Relaxed structures from a DFT study of these cases:
- the reaction Ru(PhEt)(Et-chd) → Ru(PhEt)* + Et-chd (Ru(PhEt)(Et-chd) = (1-ethyl-1,4-cyclohexadiene)(ethylbenzene)ruthenium) on amorphous TiO2 with 4.1 OH per nm²
- the reaction O-H* + Ru(PhEt)(Et-chd) → O-Ru(Et-chd)(PhEt·H)* (Ru(PhEt)(Et-chd) = (1-ethyl-1,4-cyclohexadiene)(ethylbenzene)ruthenium) on amorphous TiO2 with 4.1 OH per nm²
- the reaction O-H* + Ru(PhEt)(Et-chd) → O-Ru(PhEt)(Et-chd·H)* (Ru(PhEt)(Et-chd) = (1-ethyl-1,4-cyclohexadiene)(ethylbenzene)ruthenium) on amorphous TiO2 with 4.1 OH per nm²
- (1-ethyl-1,4-cyclohexadiene)(ethylbenzene)ruthenium adsorbed on amorphous TiO2 with 4.1 OH per nm²

They can include metastable forms and reference structures, such as a clean host or a free molecule. Learned potentials proposed many of the starting structures, and made any amorphous part.

A slab (C16H28O75RuTi36), relaxed in r2SCAN+rVV10 with the first 47 atoms held:
156
Lattice="13 0 0 -6.5 11.2583 0 0 0 35" pbc="T T F"
O 7.145 3.862 6
O -3.152 5.491 6.403
O 4.19 3.112 6.476
O 3.922 0.177 6.751
Ti 8.773 4.061 6.781
O -2.293 8.465 6.923
O 9.6 2.466 7.042
Ti 5.65 3.967 7.07
Ti -2.344 6.75 7.476
Ti 3.905 1.723 7.724
O 5.365 5.664 7.66
Ti -2.189 10.043 7.885
O -0.652 6.258 7.987
Ti 9.406 1.253 8.396
O 8.118 4.448 8.43
O 4.618 8.38 8.356
O 4.009 11.092 8.418
O 5.609 2.754 8.466
O 7.615 0.843 8.588
O 2.293 1.978 8.579
O -0.467 9.516 8.633
O -3.709 9.711 8.83
Ti 5.281 6.845 9.042
O 4.681 0.531 9.054
O -3.212 6.684 9.059
O 7.301 7.459 9.077
O 1.489 4.777 9.332
O 6.505 10.214 9.358
Ti 4.756 9.804 9.48
Ti 6.247 1.338 9.596
Ti 8.244 5.801 9.605
Ti 0.102 5.889 9.558
Ti -5.104 9.102 9.731
O 9.808 2.031 9.946
O 3.756 6.204 9.909
Ti 1.299 1.832 10.098
Ti 0.307 9.35 10.187
O 2.165 9.78 10.227
O -0.526 1.768 10.281
O 6.402 5.481 10.282
O 0.693 7.411 10.531
Ti 2.87 4.807 10.566
O -1.097 5.112 10.661
O 4.293 3.589 10.766
O 5.373 8.192 10.752
O -0.17 11.157 10.923
O 1.778 0.325 10.963
O 6.781 2.567 11.074
Ti 10.989 1.425 11.199
O 8.904 5.043 11.157
O 1.809 3.08 11.344
O -1.392 8.987 11.255
O 4.387 10.724 11.274
Ti 5.809 4.256 11.442
O -4.39 8.765 11.433
Ti -2.449 4.952 11.838
Ti 2.664 10.123 11.958
O 1.96 5.519 12.102
O 8.765 0.718 12.162
O 10.7 3.057 12.153
Ti 1.501 7.293 12.302
Ti -2.826 8.58 12.328
O 4.676 5.582 12.357
Ti 5.059 7.501 12.358
O 3.118 8.135 12.354
O 0.926 9.36 12.428
O -2.433 6.768 12.523
Ti -0.755 10.43 12.615
Ti 2.136 0.069 12.73
Ti 7.453 1.838 12.682
O -2.703 10.622 12.72
O 6.787 6.964 12.976
O 11.914 1.184 13.083
Ti 1.881 3.381 13.217
O 6.334 3.894 13.318
O 6.25 0.741 13.474
O 5.451 8.961 13.474
O 2.146 1.63 13.585
O -5.596 10.324 13.629
O -2.179 4.76 13.789
Ti -1.444 2.997 13.88
O 0.483 6.903 13.852
O -1.202 9.129 13.914
Ti 5.422 10.799 13.92
O 0.275 3.662 13.964
H 0.247 5.97 13.979
Ti 7.305 8.327 14.008
O 3.486 10.49 14.022
O 8.38 2.604 14.122
O -3.787 8.164 14.057
O 3.274 3.996 14.224
Ti 4.775 4.961 14.18
Ti -2.897 6.444 14.428
O 4.313 6.688 14.637
H 7.066 0.365 15.035
Ti 7.498 4.176 15.037
O 8.565 5.606 15.002
Ti -0.408 8.327 15.315
O 10.777 2.431 15.379
O 1.39 8.866 15.382
O 7.854 0.344 15.608
O -1.633 6.881 15.581
Ti 2.698 10.043 15.633
O 5.801 11.164 15.638
O 5.905 4.751 15.663
O 6.713 7.992 15.675
Ti 9.057 1.875 15.792
H -2.559 11.122 15.999
H 2.541 0.943 16.095
Ti 4.98 7.536 16.121
H 6.536 10.761 16.141
H -4.243 9.307 16.249
O 3.977 8.991 16.426
H 4.816 2.343 16.518
O 8.166 3.215 16.526
C 3.075 0.128 16.612
O -0.907 9.287 16.736
H 10.812 0.331 16.823
O 9.839 0.354 16.809
C -4.27 10.166 16.908
H -1.735 9.403 17.256
H 5.263 5.629 17.51
H 8.602 6.587 17.542
C 4.983 2.423 17.596
O 4.901 6.521 17.616
H 0.691 1.261 17.734
H 5.975 2.851 17.744
C -5.335 10.35 17.838
H 5.634 0.388 17.854
H 6.857 9.626 17.916
C 3.504 0.465 18.031
H 4.236 3.118 17.989
H -2.091 7.228 18.173
C 4.866 1.052 18.263
C 1.024 0.48 18.44
H 7.232 7.039 18.538
C 8.257 6.663 18.577
H 7.633 4.586 18.686
C 2.441 0.651 18.948
Ru -3.573 9.807 18.924
C -2.508 7.8 18.995
H 9.277 4.865 19.25
C 8.268 5.282 19.235
H 0.318 0.462 19.271
H 5.052 1.139 19.338
C -3.885 7.642 19.321
H -0.684 8.898 19.384
C -1.714 8.74 19.679
H 2.624 1.168 19.886
H 7.911 5.339 20.265
C -4.412 8.353 20.441
H 7.55 8.205 20.715
C -2.292 9.532 20.705
C -3.628 9.289 21.129
H -1.701 10.295 21.194
H -4.052 9.866 21.941

A slab (C16H28O75RuTi36), relaxed in r2SCAN+rVV10 with the first 47 atoms held:
156
Lattice="13 0 0 -6.5 11.2583 0 0 0 35" pbc="T T F"
O 7.145 3.862 6
O -3.152 5.491 6.403
O 4.19 3.112 6.476
O 3.922 0.177 6.751
Ti 8.773 4.061 6.781
O -2.293 8.465 6.923
O 9.6 2.466 7.042
Ti 5.65 3.967 7.07
Ti -2.344 6.75 7.476
Ti 3.905 1.723 7.724
O 5.365 5.664 7.66
Ti -2.189 10.043 7.885
O -0.652 6.258 7.987
Ti 9.406 1.253 8.396
O 8.118 4.448 8.43
O 4.618 8.38 8.356
O 4.009 11.092 8.418
O 5.609 2.754 8.466
O 7.615 0.843 8.588
O 2.293 1.978 8.579
O -0.467 9.516 8.633
O -3.709 9.711 8.83
Ti 5.281 6.845 9.042
O 4.681 0.531 9.054
O -3.212 6.684 9.059
O 7.301 7.459 9.077
O 1.489 4.777 9.332
O 6.505 10.214 9.358
Ti 4.756 9.804 9.48
Ti 6.247 1.338 9.596
Ti 8.244 5.801 9.605
Ti 0.102 5.889 9.558
Ti -5.104 9.102 9.731
O 9.808 2.031 9.946
O 3.756 6.204 9.909
Ti 1.299 1.832 10.098
Ti 0.307 9.35 10.187
O 2.165 9.78 10.227
O -0.526 1.768 10.281
O 6.402 5.481 10.282
O 0.693 7.411 10.531
Ti 2.87 4.807 10.566
O -1.097 5.112 10.661
O 4.293 3.589 10.766
O 5.373 8.192 10.752
O -0.17 11.157 10.923
O 1.778 0.325 10.963
O 6.786 2.583 11.062
Ti 10.989 1.424 11.195
O 8.902 5.041 11.155
O 1.804 3.088 11.331
O -1.356 8.969 11.34
O 4.395 10.727 11.273
Ti 5.809 4.259 11.446
O -4.438 8.729 11.432
Ti -2.451 4.945 11.834
Ti 2.664 10.138 11.958
O 1.968 5.504 12.113
O 8.772 0.719 12.159
O 10.691 3.055 12.155
Ti 1.525 7.306 12.29
Ti -2.881 8.564 12.293
O 4.694 5.599 12.371
Ti 5.088 7.509 12.364
O 3.142 8.123 12.358
O 0.949 9.335 12.436
O -2.443 6.765 12.514
Ti 2.177 0.102 12.731
Ti 7.453 1.852 12.669
Ti -0.739 10.396 12.678
O -2.7 10.545 12.76
O 6.816 6.989 13.004
O 11.936 1.201 13.073
Ti 1.892 3.441 13.198
O 6.343 3.901 13.317
O 6.242 0.779 13.447
O 5.493 8.996 13.445
O 2.226 1.682 13.544
O -5.563 10.375 13.624
O -2.178 4.761 13.785
O 0.486 6.888 13.846
Ti -1.445 3.004 13.88
H 0.229 5.956 13.943
Ti 5.431 10.82 13.895
O 0.284 3.662 13.954
O -3.741 8.208 14.036
Ti 7.345 8.382 13.995
O 3.512 10.498 14.007
O 8.382 2.6 14.126
O 3.265 4.055 14.239
Ti 4.797 4.978 14.198
O -0.992 9.352 14.197
Ti -2.915 6.445 14.413
O 4.406 6.716 14.68
H 7.113 0.319 14.964
O 8.548 5.609 15.009
Ti 7.505 4.161 15.053
H 4.008 1.225 15.424
O 10.782 2.416 15.371
Ti -0.234 8.216 15.36
O 1.548 8.784 15.362
O -1.642 6.896 15.516
O 7.876 0.3 15.571
Ti 2.766 10.035 15.633
O 5.792 11.157 15.638
O 5.902 4.696 15.681
O 6.79 8.148 15.688
Ti 9.056 1.859 15.787
H 1.571 1.158 15.86
H 6.364 10.519 16.094
Ti 5.083 7.584 16.153
C 3.637 0.704 16.299
H 1.578 3.597 16.36
O 4.078 9.034 16.443
C 2.248 0.666 16.546
O 8.167 3.186 16.536
H 0.153 5.644 16.642
O 9.832 0.359 16.83
H 10.803 0.357 16.871
H 3.987 3.889 16.967
H 1.874 5.982 16.976
H 5.607 0.219 17.095
O -0.517 8.787 17.061
C 4.538 0.177 17.253
C 0.99 5.434 17.316
C 1.27 3.928 17.356
H -1.382 8.643 17.459
H 0.348 3.389 17.6
C 1.733 0.04 17.715
H 5.368 5.712 17.672
O 5.087 6.637 17.678
H 0.667 0.028 17.914
C 3.711 3.654 17.989
Ru 3.216 1.588 18.333
C 2.345 3.58 18.345
H 0.719 5.821 18.3
C -2.489 10.769 18.399
H 7.639 8.356 18.621
C -3.881 10.67 18.63
H 5.747 3.605 18.697
C 4.74 3.747 19.099
H -1.805 10.368 19.14
H -3.729 7.957 19.155
C -4.66 8.446 19.453
H 4.724 4.699 19.658
C 2.056 3.59 19.836
C -4.414 9.915 19.81
C 4.324 2.54 19.913
H 1.008 3.338 20.015
H -5.347 10.377 20.143
C 2.96 2.46 20.284
H 2.256 4.557 20.33
H 7.929 7.899 20.302
H 5.073 1.938 20.415
H -3.707 9.985 20.64
H 2.644 1.796 21.081

A slab (C16H28O75RuTi36), relaxed in r2SCAN+rVV10 with the first 47 atoms held:
156
Lattice="13 0 0 -6.5 11.2583 0 0 0 35" pbc="T T F"
O 7.145 3.862 6
O -3.152 5.491 6.403
O 4.19 3.112 6.476
O 3.922 0.177 6.751
Ti 8.773 4.061 6.781
O -2.293 8.465 6.923
O 9.6 2.466 7.042
Ti 5.65 3.967 7.07
Ti -2.344 6.75 7.476
Ti 3.905 1.723 7.724
O 5.365 5.664 7.66
Ti -2.189 10.043 7.885
O -0.652 6.258 7.987
Ti 9.406 1.253 8.396
O 8.118 4.448 8.43
O 4.618 8.38 8.356
O 4.009 11.092 8.418
O 5.609 2.754 8.466
O 7.615 0.843 8.588
O 2.293 1.978 8.579
O -0.467 9.516 8.633
O -3.709 9.711 8.83
Ti 5.281 6.845 9.042
O 4.681 0.531 9.054
O -3.212 6.684 9.059
O 7.301 7.459 9.077
O 1.489 4.777 9.332
O 6.505 10.214 9.358
Ti 4.756 9.804 9.48
Ti 6.247 1.338 9.596
Ti 8.244 5.801 9.605
Ti 0.102 5.889 9.558
Ti -5.104 9.102 9.731
O 9.808 2.031 9.946
O 3.756 6.204 9.909
Ti 1.299 1.832 10.098
Ti 0.307 9.35 10.187
O 2.165 9.78 10.227
O -0.526 1.768 10.281
O 6.402 5.481 10.282
O 0.693 7.411 10.531
Ti 2.87 4.807 10.566
O -1.097 5.112 10.661
O 4.293 3.589 10.766
O 5.373 8.192 10.752
O -0.17 11.157 10.923
O 1.778 0.325 10.963
O 6.782 2.569 11.073
Ti 10.989 1.427 11.201
O 8.908 5.045 11.156
O 1.804 3.085 11.334
O -1.393 8.988 11.266
O 4.388 10.726 11.276
Ti 5.809 4.258 11.445
O -4.39 8.76 11.436
Ti -2.449 4.957 11.844
Ti 2.664 10.124 11.962
O 1.955 5.509 12.105
O 8.767 0.72 12.163
O 10.703 3.061 12.153
Ti 1.5 7.294 12.305
Ti -2.832 8.579 12.337
O 4.684 5.583 12.367
Ti 5.068 7.499 12.358
O 3.121 8.127 12.362
O 0.93 9.359 12.428
O -2.439 6.768 12.539
Ti -0.756 10.426 12.611
Ti 2.138 0.086 12.731
Ti 7.457 1.846 12.681
O -2.706 10.624 12.73
O 6.795 6.972 12.985
O 11.905 1.186 13.089
Ti 1.864 3.415 13.196
O 6.345 3.89 13.318
O 6.255 0.744 13.468
O 5.459 8.97 13.458
O 2.151 1.656 13.573
O -5.593 10.341 13.632
O -2.195 4.757 13.801
O 0.483 6.92 13.848
Ti -1.454 3 13.888
O -1.186 9.143 13.927
Ti 5.405 10.795 13.913
O 0.267 3.665 13.973
H 0.237 5.991 13.988
Ti 7.315 8.345 14.008
O 3.476 10.469 14.016
O 8.385 2.596 14.133
O -3.781 8.176 14.069
O 3.257 4.024 14.201
Ti 4.788 4.951 14.193
Ti -2.913 6.443 14.448
O 4.365 6.675 14.678
H 7.113 0.348 14.958
O 8.547 5.596 15.021
Ti 7.5 4.149 15.065
O 10.785 2.413 15.391
Ti -0.428 8.357 15.351
O 1.394 8.839 15.416
O 7.865 0.321 15.578
H 5.013 0.877 15.642
O -1.632 6.887 15.575
Ti 2.7 10.015 15.64
O 5.757 11.129 15.645
H 2.837 2.068 15.733
O 5.884 4.661 15.685
O 6.729 8.056 15.681
Ti 9.065 1.854 15.8
H -4.598 10.372 16.082
Ti 5.02 7.544 16.159
H 6.402 10.624 16.172
H 2.314 4.935 16.392
O 3.979 8.974 16.45
O 8.17 3.18 16.545
C 4.675 1.301 16.581
C 3.439 2.003 16.628
O -0.938 9.368 16.713
O 9.81 0.328 16.836
H 10.781 0.3 16.878
H 1 2.931 17.109
H -3.319 8.474 17.068
H -1.633 9.956 17.09
C -4.536 10.257 17.162
C 1.897 4.869 17.399
H 0.94 5.397 17.404
H 5.375 5.63 17.533
O 5.008 6.52 17.643
H 0.588 0.63 17.691
H 6.352 0.586 17.746
C 5.428 1.15 17.76
C 2.979 2.628 17.818
C 1.695 3.407 17.807
C -3.978 8.986 17.769
Ru 3.291 0.396 18.116
H 2.579 5.383 18.077
H -4.744 8.264 18.092
C -5.262 11.098 18.054
H 1.236 3.358 18.799
C -3.187 9.612 18.904
C 4.921 1.661 18.976
C 3.721 2.431 19.001
H -2.231 9.19 19.201
C -5.375 10.629 19.488
H 7.013 9.724 19.636
C -3.895 10.455 19.795
H 5.465 1.491 19.896
H 3.37 2.855 19.935
H 0.704 0.162 20.114
C -3.392 10.744 21.181
H -2.298 10.722 21.183
H 2.808 0.495 21.481
H -3.62 8.719 21.932
H -5.024 9.747 22.219
C -3.932 9.732 22.194
H -3.572 9.951 23.201

A slab (C16H28O75RuTi36), relaxed in r2SCAN+rVV10 with the first 47 atoms held:
156
Lattice="13 0 0 -6.5 11.2583 0 0 0 35" pbc="T T F"
O 7.145 3.862 6
O -3.152 5.491 6.403
O 4.19 3.112 6.476
O 3.922 0.177 6.751
Ti 8.773 4.061 6.781
O -2.293 8.465 6.923
O 9.6 2.466 7.042
Ti 5.65 3.967 7.07
Ti -2.344 6.75 7.476
Ti 3.905 1.723 7.724
O 5.365 5.664 7.66
Ti -2.189 10.043 7.885
O -0.652 6.258 7.987
Ti 9.406 1.253 8.396
O 8.118 4.448 8.43
O 4.618 8.38 8.356
O 4.009 11.092 8.418
O 5.609 2.754 8.466
O 7.615 0.843 8.588
O 2.293 1.978 8.579
O -0.467 9.516 8.633
O -3.709 9.711 8.83
Ti 5.281 6.845 9.042
O 4.681 0.531 9.054
O -3.212 6.684 9.059
O 7.301 7.459 9.077
O 1.489 4.777 9.332
O 6.505 10.214 9.358
Ti 4.756 9.804 9.48
Ti 6.247 1.338 9.596
Ti 8.244 5.801 9.605
Ti 0.102 5.889 9.558
Ti -5.104 9.102 9.731
O 9.808 2.031 9.946
O 3.756 6.204 9.909
Ti 1.299 1.832 10.098
Ti 0.307 9.35 10.187
O 2.165 9.78 10.227
O -0.526 1.768 10.281
O 6.402 5.481 10.282
O 0.693 7.411 10.531
Ti 2.87 4.807 10.566
O -1.097 5.112 10.661
O 4.293 3.589 10.766
O 5.373 8.192 10.752
O -0.17 11.157 10.923
O 1.778 0.325 10.963
O 6.78 2.571 11.074
Ti 10.989 1.422 11.198
O 8.901 5.045 11.157
O 1.807 3.085 11.334
O -1.377 8.978 11.278
O 4.394 10.717 11.286
Ti 5.807 4.259 11.446
O -4.38 8.727 11.419
Ti -2.455 4.95 11.838
Ti 2.659 10.123 11.961
O 10.701 3.058 12.14
O 1.953 5.51 12.102
O 8.769 0.721 12.153
Ti 1.498 7.293 12.303
Ti -2.832 8.567 12.325
O 4.682 5.576 12.378
Ti 5.061 7.491 12.355
O 3.118 8.121 12.359
O 0.931 9.356 12.432
O -2.424 6.758 12.542
Ti -0.754 10.421 12.623
Ti 2.144 0.089 12.727
Ti 7.458 1.842 12.678
O -2.703 10.604 12.719
O 6.798 6.983 12.971
O 11.886 1.188 13.083
Ti 1.854 3.415 13.205
O 6.345 3.892 13.322
O 6.26 0.744 13.467
O 5.413 8.941 13.495
O -5.648 10.32 13.508
O 2.122 1.659 13.563
O -2.258 4.73 13.797
Ti -1.468 2.994 13.882
O 0.238 3.687 13.942
O 0.489 6.915 13.857
Ti 5.389 10.786 13.884
H 0.231 5.987 13.978
O -3.78 8.175 14.049
Ti 7.32 8.362 13.977
O -1.16 9.173 13.979
O 3.456 10.482 14.018
O 8.383 2.584 14.139
O 3.24 4.031 14.219
Ti 4.78 4.932 14.206
Ti -2.937 6.426 14.435
O 4.401 6.664 14.696
H 7.088 0.352 15.002
O 8.502 5.608 15.023
Ti 7.494 4.137 15.062
O 10.789 2.399 15.395
Ti -0.42 8.306 15.362
O 1.398 8.836 15.427
H -4.363 11.148 15.359
O -1.636 6.833 15.538
O 7.845 0.325 15.616
H 4.822 0.912 15.608
Ti 2.687 10.025 15.642
O 5.809 11.133 15.605
O 5.865 4.588 15.705
O 6.768 8.147 15.68
H -3.013 10.043 15.673
Ti 9.071 1.852 15.804
C -3.523 10.93 16.042
Ti 5.053 7.607 16.126
H 6.423 10.57 16.099
C 3.922 0.84 16.211
H 1.212 1.845 16.398
O 3.987 9.007 16.454
O 8.187 3.185 16.552
C 3.376 1.985 16.84
H 3.872 2.947 16.763
O -0.948 9.191 16.797
O 9.801 0.33 16.85
H 10.767 0.302 16.946
C 1.921 1.903 17.244
H -1.384 9.975 17.208
H 5.461 5.685 17.401
C -3.969 10.761 17.481
O 5.092 6.562 17.594
H 1.635 2.764 17.853
H -4.149 9.768 17.885
C 1.981 0.651 18.108
H 6.768 2.038 18.126
H -0.676 1.256 18.261
H 0.5 10.816 18.266
Ru 4.137 0.67 18.358
H 5.929 10.748 18.402
H 5.503 3.961 18.555
C 6.142 1.476 18.809
C 6.269 0.065 18.882
C 12.614 0.434 18.922
C 1.09 0.555 19.315
H 3.076 3.923 19.338
C 5.233 2.189 19.647
C 5.212 3.69 19.574
H 3.936 5.417 19.729
H -1.052 9.508 19.726
C -1.101 10.589 19.707
H 11.963 0.46 19.797
H 1.221 1.447 19.937
C 3.888 4.348 19.932
H -5.12 10.952 19.924
H 6.008 4.078 20.22
C 4.41 0.018 20.453
C 4.365 1.443 20.465
H 3.641 4.215 20.987
H 3.622 1.944 21.07
H -2.797 10.717 21.051

A slab (C16H28O75RuTi36), relaxed in r2SCAN+rVV10 with the first 47 atoms held:
156
Lattice="13 0 0 -6.5 11.2583 0 0 0 35" pbc="T T F"
O 7.145 3.862 6
O -3.152 5.491 6.403
O 4.19 3.112 6.476
O 3.922 0.177 6.751
Ti 8.773 4.061 6.781
O -2.293 8.465 6.923
O 9.6 2.466 7.042
Ti 5.65 3.967 7.07
Ti -2.344 6.75 7.476
Ti 3.905 1.723 7.724
O 5.365 5.664 7.66
Ti -2.189 10.043 7.885
O -0.652 6.258 7.987
Ti 9.406 1.253 8.396
O 8.118 4.448 8.43
O 4.618 8.38 8.356
O 4.009 11.092 8.418
O 5.609 2.754 8.466
O 7.615 0.843 8.588
O 2.293 1.978 8.579
O -0.467 9.516 8.633
O -3.709 9.711 8.83
Ti 5.281 6.845 9.042
O 4.681 0.531 9.054
O -3.212 6.684 9.059
O 7.301 7.459 9.077
O 1.489 4.777 9.332
O 6.505 10.214 9.358
Ti 4.756 9.804 9.48
Ti 6.247 1.338 9.596
Ti 8.244 5.801 9.605
Ti 0.102 5.889 9.558
Ti -5.104 9.102 9.731
O 9.808 2.031 9.946
O 3.756 6.204 9.909
Ti 1.299 1.832 10.098
Ti 0.307 9.35 10.187
O 2.165 9.78 10.227
O -0.526 1.768 10.281
O 6.402 5.481 10.282
O 0.693 7.411 10.531
Ti 2.87 4.807 10.566
O -1.097 5.112 10.661
O 4.293 3.589 10.766
O 5.373 8.192 10.752
O -0.17 11.157 10.923
O 1.778 0.325 10.963
O 6.782 2.57 11.07
Ti 10.991 1.424 11.196
O 8.901 5.042 11.155
O 1.804 3.09 11.33
O -1.385 8.982 11.289
O 4.387 10.721 11.276
Ti 5.809 4.258 11.443
O -4.4 8.754 11.435
Ti -2.454 4.952 11.836
Ti 2.667 10.122 11.958
O 10.696 3.055 12.145
O 1.961 5.511 12.105
O 8.763 0.709 12.168
Ti 1.507 7.298 12.302
Ti -2.849 8.574 12.333
O 4.689 5.591 12.366
Ti 5.08 7.505 12.365
O 3.128 8.132 12.368
O 0.934 9.352 12.428
O -2.443 6.765 12.534
Ti -0.754 10.411 12.627
Ti 2.14 0.088 12.734
Ti 7.447 1.834 12.677
O -2.708 10.603 12.742
O 6.807 6.983 12.988
O 11.915 1.189 13.076
Ti 1.864 3.424 13.197
O 6.341 3.893 13.313
O 6.237 0.75 13.467
O 5.466 8.97 13.48
O 2.139 1.666 13.552
O -5.596 10.353 13.64
O -2.218 4.745 13.787
O 0.479 6.904 13.838
Ti -1.458 2.997 13.876
O 0.255 3.683 13.944
H 0.212 5.976 13.947
Ti 5.412 10.811 13.924
Ti 7.317 8.356 14.019
O -1.148 9.189 14.002
O 3.503 10.494 14.037
O 8.371 2.584 14.131
O -3.772 8.183 14.068
O 3.254 4.033 14.217
Ti 4.785 4.955 14.189
Ti -2.923 6.429 14.437
O 4.393 6.685 14.679
H 7.081 0.33 15.001
O 8.53 5.591 15.019
Ti 7.494 4.137 15.056
H 4.473 1.134 15.277
O 10.768 2.42 15.376
Ti -0.386 8.296 15.361
O 1.435 8.81 15.382
O -1.627 6.84 15.544
O 7.854 0.306 15.594
Ti 2.703 10.012 15.645
H -2.956 10.081 15.612
O 5.798 11.19 15.649
O 5.866 4.615 15.685
O 6.766 8.053 15.701
Ti 9.057 1.844 15.796
C 3.672 0.965 15.989
H -6.311 11.104 16.023
Ti 5.039 7.567 16.155
C -3.328 10.914 16.195
O 8.16 3.169 16.542
O 3.996 8.992 16.453
H 3.586 3.033 16.592
H 0.915 4.118 16.595
C 3.157 2.048 16.727
O 9.83 0.333 16.823
H 10.802 0.301 16.85
O -0.861 9.191 16.805
C -4.369 10.718 17.144
H -0.335 3.062 17.248
H -1.414 9.906 17.212
H -4.74 9.717 17.337
C 0.468 3.751 17.521
H 5.37 5.625 17.497
O 4.998 6.512 17.616
C 2.119 1.873 17.685
H 5.757 3.166 17.803
C 1.608 0.561 17.867
H 6.628 0.823 17.885
H 0.024 4.6 18.045
Ru 3.829 0.503 18.191
C 1.52 3.055 18.389
H 0.838 0.39 18.613
H 2.312 3.766 18.64
C 5.942 0.647 18.708
C 5.499 3.147 18.866
H -0.021 9.824 18.942
H 4.591 3.748 18.994
C 5.242 1.73 19.292
H 1.074 2.727 19.332
H 6.814 4.809 19.37
H 7.562 3.215 19.526
C -0.469 10.629 19.52
C 6.637 3.775 19.675
H -2.359 9.391 19.727
C -1.95 10.395 19.736
C 3.84 0.206 20.326
H 0.105 10.735 20.454
C 4.629 1.456 20.655
H 6.407 3.778 20.742
H 2.865 0.045 20.773
H 3.958 2.273 20.931
H 5.36 1.335 21.472

A slab (C16H28O75RuTi36), relaxed in r2SCAN+rVV10 with the first 47 atoms held:
156
Lattice="13 0 0 -6.5 11.2583 0 0 0 35" pbc="T T F"
O 7.145 3.862 6
O -3.152 5.491 6.403
O 4.19 3.112 6.476
O 3.922 0.177 6.751
Ti 8.773 4.061 6.781
O -2.293 8.465 6.923
O 9.6 2.466 7.042
Ti 5.65 3.967 7.07
Ti -2.344 6.75 7.476
Ti 3.905 1.723 7.724
O 5.365 5.664 7.66
Ti -2.189 10.043 7.885
O -0.652 6.258 7.987
Ti 9.406 1.253 8.396
O 8.118 4.448 8.43
O 4.618 8.38 8.356
O 4.009 11.092 8.418
O 5.609 2.754 8.466
O 7.615 0.843 8.588
O 2.293 1.978 8.579
O -0.467 9.516 8.633
O -3.709 9.711 8.83
Ti 5.281 6.845 9.042
O 4.681 0.531 9.054
O -3.212 6.684 9.059
O 7.301 7.459 9.077
O 1.489 4.777 9.332
O 6.505 10.214 9.358
Ti 4.756 9.804 9.48
Ti 6.247 1.338 9.596
Ti 8.244 5.801 9.605
Ti 0.102 5.889 9.558
Ti -5.104 9.102 9.731
O 9.808 2.031 9.946
O 3.756 6.204 9.909
Ti 1.299 1.832 10.098
Ti 0.307 9.35 10.187
O 2.165 9.78 10.227
O -0.526 1.768 10.281
O 6.402 5.481 10.282
O 0.693 7.411 10.531
Ti 2.87 4.807 10.566
O -1.097 5.112 10.661
O 4.293 3.589 10.766
O 5.373 8.192 10.752
O -0.17 11.157 10.923
O 1.778 0.325 10.963
O 6.781 2.569 11.071
Ti 10.99 1.425 11.197
O 8.903 5.043 11.156
O 1.803 3.09 11.331
O -1.379 8.978 11.288
O 4.389 10.724 11.276
Ti 5.808 4.258 11.444
O -4.4 8.747 11.433
Ti -2.452 4.951 11.837
Ti 2.666 10.125 11.958
O 10.697 3.056 12.149
O 1.962 5.51 12.11
O 8.759 0.711 12.166
Ti 1.507 7.298 12.302
Ti -2.848 8.574 12.326
O 4.687 5.587 12.367
Ti 5.077 7.504 12.365
O 3.126 8.131 12.364
O 0.934 9.354 12.429
O -2.437 6.766 12.53
Ti -0.748 10.414 12.622
Ti 2.146 0.088 12.732
Ti 7.444 1.838 12.68
O -2.704 10.598 12.725
O 6.805 6.982 12.985
O 11.914 1.19 13.077
Ti 1.871 3.425 13.203
O 6.34 3.89 13.314
O 6.235 0.751 13.468
O 2.159 1.667 13.544
O 5.465 8.971 13.473
O -5.595 10.353 13.63
O -2.202 4.75 13.788
O 0.476 6.911 13.841
Ti -1.453 2.996 13.881
Ti 5.413 10.809 13.917
O 0.265 3.67 13.959
H 0.207 5.985 13.951
Ti 7.321 8.357 14.009
O -1.139 9.2 14.01
O 3.497 10.494 14.03
O 8.377 2.589 14.128
O -3.767 8.186 14.061
O 3.257 4.029 14.234
Ti 4.784 4.959 14.193
Ti -2.913 6.434 14.432
O 4.384 6.692 14.669
H 7.078 0.341 15.003
O 8.542 5.598 15.013
Ti 7.501 4.149 15.051
H -2.378 10.703 15.34
O 10.773 2.423 15.381
Ti -0.383 8.304 15.367
O 1.437 8.813 15.386
O -1.628 6.853 15.549
O 7.852 0.314 15.595
Ti 2.703 10.019 15.641
O 5.792 11.186 15.641
H 4.063 1.921 15.7
O 5.882 4.65 15.679
O 6.765 8.061 15.69
Ti 9.057 1.851 15.794
C -3.096 11.139 16.022
Ti 5.037 7.572 16.143
H 6.635 10.96 16.067
C 3.368 1.282 16.23
O 4 9 16.445
O 8.163 3.18 16.537
H -3.91 9.231 16.657
O 9.829 0.338 16.822
H 10.801 0.301 16.84
O -0.851 9.197 16.818
C -3.96 10.308 16.76
C 2.369 1.87 17.051
H 2.332 2.948 17.144
H -1.432 9.86 17.257
H 5.343 5.637 17.502
H 5.606 2.964 17.604
O 4.989 6.532 17.612
C -4.874 10.896 17.681
C 1.485 1.062 17.79
H 6.431 0.609 17.935
H -0.527 1.642 18.096
Ru 3.613 0.384 18.233
H -5.502 10.256 18.292
H 0.702 3.772 18.424
C 0.408 1.629 18.673
C 5.339 3.049 18.661
H 4.438 3.672 18.72
C 5.727 0.533 18.76
H 6.707 4.715 19.022
C 5.049 1.686 19.221
C 0.682 3.024 19.217
H -0.319 9.721 19.187
H 7.39 3.124 19.36
C 6.48 3.725 19.426
H 0.242 0.931 19.499
H 1.642 3.053 19.736
C -0.742 10.592 19.687
H -0.098 3.317 19.92
C -2.232 10.43 19.906
H -2.671 9.443 20
C 3.586 0.319 20.378
H 6.226 3.848 20.481
C 4.418 1.563 20.598
H -0.168 10.758 20.613
H 2.604 0.231 20.833
H 3.78 2.428 20.795
H 5.142 1.491 21.427
